Relaxed structures from a DFT study of the recoil ejection of O from the surface of bare α-quartz SiO2(0001), closed by siloxane bridges

They can include metastable forms, forms that only their symmetry keeps from distorting, and reference structures, such as a clean host or a free molecule. Many lattices were held, and may come from another functional. Learned potentials proposed many of the starting structures, and made any amorphous part.

A slab (14 H, 77 O and 35 Si atoms), relaxed in r2SCAN with the first 56 atoms held:
126
Lattice="12.8784 0 0 -6.4392 11.153 0 0 0 21.9" pbc="T T F"
O 4.898 0.035 2
H 0.004 0.703 2.009
O 0.299 1.628 2
H 8.283 2.296 2.009
O 8.578 3.221 2
H 3.683 3.89 2.009
O 3.978 4.815 2
H -0.916 5.483 2.009
O -0.621 6.408 2
H 7.363 7.076 2.009
O 7.658 8.001 2
H 2.764 8.669 2.009
O 3.058 9.595 2
H -1.836 10.263 2.009
H 6.634 0.006 2.192
H 2.035 1.599 2.192
H 10.314 3.192 2.192
H 5.714 4.786 2.192
H 1.115 6.379 2.192
H -3.485 7.972 2.192
H 4.794 9.565 2.192
O 7.541 0.274 2.441
O 2.942 1.867 2.441
O -1.658 3.46 2.441
O 6.621 5.053 2.441
O 2.022 6.647 2.441
O -2.578 8.24 2.441
O 5.701 9.833 2.441
Si 4.106 0.968 3.098
Si -0.493 2.562 3.098
Si 7.786 4.155 3.098
Si 3.187 5.748 3.098
Si -1.413 7.341 3.098
Si 6.866 8.935 3.098
Si 2.267 10.528 3.098
O 9.677 0.513 3.697
O 5.077 2.107 3.697
O 0.478 3.7 3.697
O 8.757 5.293 3.697
O 4.157 6.887 3.697
O -0.442 8.48 3.697
O -5.042 10.073 3.697
O -0.869 1.538 4.291
O 7.41 3.131 4.291
O 2.81 4.724 4.291
O -1.789 6.317 4.291
O 6.49 7.911 4.291
O 1.891 9.504 4.291
O -2.709 11.097 4.291
Si 10.744 0.739 4.89
Si 6.144 2.333 4.89
Si 1.545 3.926 4.89
Si -3.054 5.519 4.89
Si 5.224 7.113 4.89
Si 0.625 8.706 4.89
Si -3.974 10.299 4.89
O 6.539 0.893 5.484
O 1.939 2.488 5.489
O 10.223 4.082 5.488
O 5.62 5.674 5.488
O 1.022 7.268 5.488
O -3.578 8.86 5.488
O 4.704 10.455 5.489
O 10.15 1.59 6.124
O 5.55 3.182 6.125
O 0.95 4.778 6.123
O -3.649 6.369 6.124
O 4.632 7.964 6.124
O 0.03 9.556 6.124
O -4.566 11.149 6.125
Si 1.859 1.482 6.74
Si 10.142 3.076 6.739
Si 5.539 4.668 6.739
Si 0.939 6.263 6.739
Si -3.66 7.855 6.739
Si 4.621 9.45 6.739
Si 0.017 11.042 6.737
O 7.697 0.237 7.717
O 0.554 1.579 7.702
O 3.1 1.829 7.72
O 8.835 3.175 7.699
O -1.495 3.42 7.72
O 4.232 4.768 7.699
O 6.78 5.011 7.72
O -0.367 6.361 7.701
O 2.18 6.608 7.721
O 7.912 7.953 7.7
O -2.42 8.199 7.72
O 3.314 9.55 7.699
O 5.861 9.795 7.722
O -1.29 11.141 7.697
Si 7.829 0.319 9.333
Si 0.508 1.434 9.328
Si 3.231 1.913 9.336
Si 8.788 3.027 9.325
Si -1.366 3.505 9.336
Si 4.187 4.621 9.326
Si 6.911 5.096 9.336
Si -0.413 6.216 9.327
Si 2.311 6.692 9.336
Si 7.865 7.807 9.327
Si -2.29 8.285 9.336
Si 3.266 9.402 9.326
Si 5.99 9.878 9.338
Si -1.335 10.996 9.324
O 8.861 1.475 9.736
O 4.262 3.069 9.738
O -0.338 4.664 9.74
O 7.94 6.255 9.739
O 3.339 7.85 9.739
O -1.261 9.444 9.738
O -5.859 11.035 9.743
O 3.76 0.499 9.89
O -0.836 2.093 9.893
O 7.443 3.683 9.891
O 2.843 5.279 9.891
O -1.757 6.873 9.892
O 6.52 8.464 9.891
O 1.919 10.058 9.887
O 6.375 0.603 9.963
O 1.778 2.194 9.968
O 10.058 3.787 9.965
O 5.458 5.378 9.967
O 0.858 6.974 9.967
O -3.743 8.566 9.967
O 4.536 10.16 9.968
